Relaxed crystal structures

Mn3Fe2SiC (Cmcm), relaxed in r2SCAN:
{"group": "Cmcm", "cell": {"a": 10.133, "b": 8.031, "c": 7.65}, "sites": [["Mn", "4c", 0, 0.0546, 0.25], ["Mn", "4c", 0, 0.6266, 0.25], ["Mn", "16h", 0.1421, 0.165, 0.5603], ["Fe", "8e", 0.3678, 0, 0], ["Fe", "8g", 0.1291, 0.3184, 0.25], ["Si", "8g", 0.2483, 0.0714, 0.25], ["C", "8f", 0, 0.3186, 0.0529]]}

Mn4FeAl5 (C2/m), relaxed in r2SCAN:
{"group": "C2/m", "cell": {"a": 8.201, "b": 3.907, "c": 8.561, "beta": 93.27}, "sites": [["Mn", "4i", 0.1974, 0, 0.6014], ["Mn", "4i", 0.4066, 0, 0.1961], ["Fe", "2a", 0, 0, 0], ["Al", "2d", 0, 0.5, 0.5], ["Al", "4i", 0.1046, 0, 0.2981], ["Al", "4i", 0.2963, 0, 0.9013]]}

Mn4Fe2Ga3 (I4/mmm), relaxed in r2SCAN:
{"group": "I4/mmm", "cell": {"a": 3.135, "c": 24.916}, "sites": [["Ga", "2a", 0, 0, 0], ["Mn", "4e", 0, 0, 0.4406], ["Mn", "4e", 0, 0, 0.1148], ["Ga", "4e", 0, 0, 0.3266], ["Fe", "4e", 0, 0, 0.2241]]}

Mn3Fe2Si3 (Pn-3m), relaxed in r2SCAN:
{"group": "Pn-3m", "origin": 2, "cell": {"a": 5.539}, "sites": [["Mn", "2a", 0.25, 0.25, 0.25], ["Mn", "4b", 0, 0, 0], ["Fe", "4c", 0.5, 0.5, 0.5], ["Si", "6d", 0.25, 0.75, 0.75]]}
